Cu5NiSn3Sb3 (R3)

This crystal was derived from Ni2SnSb (P-6m2; itself a constructed crystal) by replacing 83.3% of the Ni by Cu in an ordered pattern.

r2SCAN: meta-GGA DFT (our DFT code), gave the structure
PBEsol: plane-wave DFT (our DFT code), relaxed for itself
PET-OMat-S: machine-learned potential, relaxed for itself

Computing times, on virtual CPUs of a shared AMD EPYC server
Method | k-points | One run
r2SCAN (our DFT code) | 5×5×5 | 1.7 min on 1 CPU
PBEsol (our DFT code) | 5×5×5 | 78 s on 1 CPU
TPSS (VASP) | 5×5×5 | not given
PET-OMat-S | n/a | under 1 s on 1 CPU
One run is the wall time to compute the 12-atom cell from scratch, at fixed geometry with those k-points, plus any analysis of its bands, orbitals and charges, which differs between methods.

The properties listed below are for a state with no moment on Ni. The density of states is a broadened average over interpolated bands, and can be 20% or more from the value at the Fermi level itself.

data_Cu5NiSn3Sb3
_symmetry_space_group_name_H-M 'R3'
_symmetry_Int_Tables_number 146
_cell_length_a 7.15
_cell_length_b 7.15
_cell_length_c 15.154
_cell_angle_alpha 90
_cell_angle_beta 90
_cell_angle_gamma 120
loop_
_atom_site_label
_atom_site_fract_x
_atom_site_fract_y
_atom_site_fract_z
Cu1 0 0 0.0839
Cu2 0 0 0.4166
Ni1 0 0 0.7511
Cu3 0 0 0.2503
Cu4 0 0 0.5807
Cu5 0 0 0.9194
Sn1 0.342 0.008 0.0029
Sb1 0.3398 0.3325 0.1632

Property | r2SCAN | PBEsol | PET-OMat-S
Formation energy (eV/atom) | −0.031 | −0.088 | −0.051
Volume per atom (Å³) | 18.64 | 18.27 | 19.14
Bulk modulus (GPa) | n/a | 97 | 78
Density of states within 0.4 eV of E_F (states/eV per atom) | 0.38 | 0.40 | n/a
Shear modulus (GPa) | n/a | 38 | 27
Debye temperature from elasticity (K) | n/a | 270 | 231

It has no band gap in r2SCAN.

At 0 K, r2SCAN finds no imaginary vibration at the zone centre.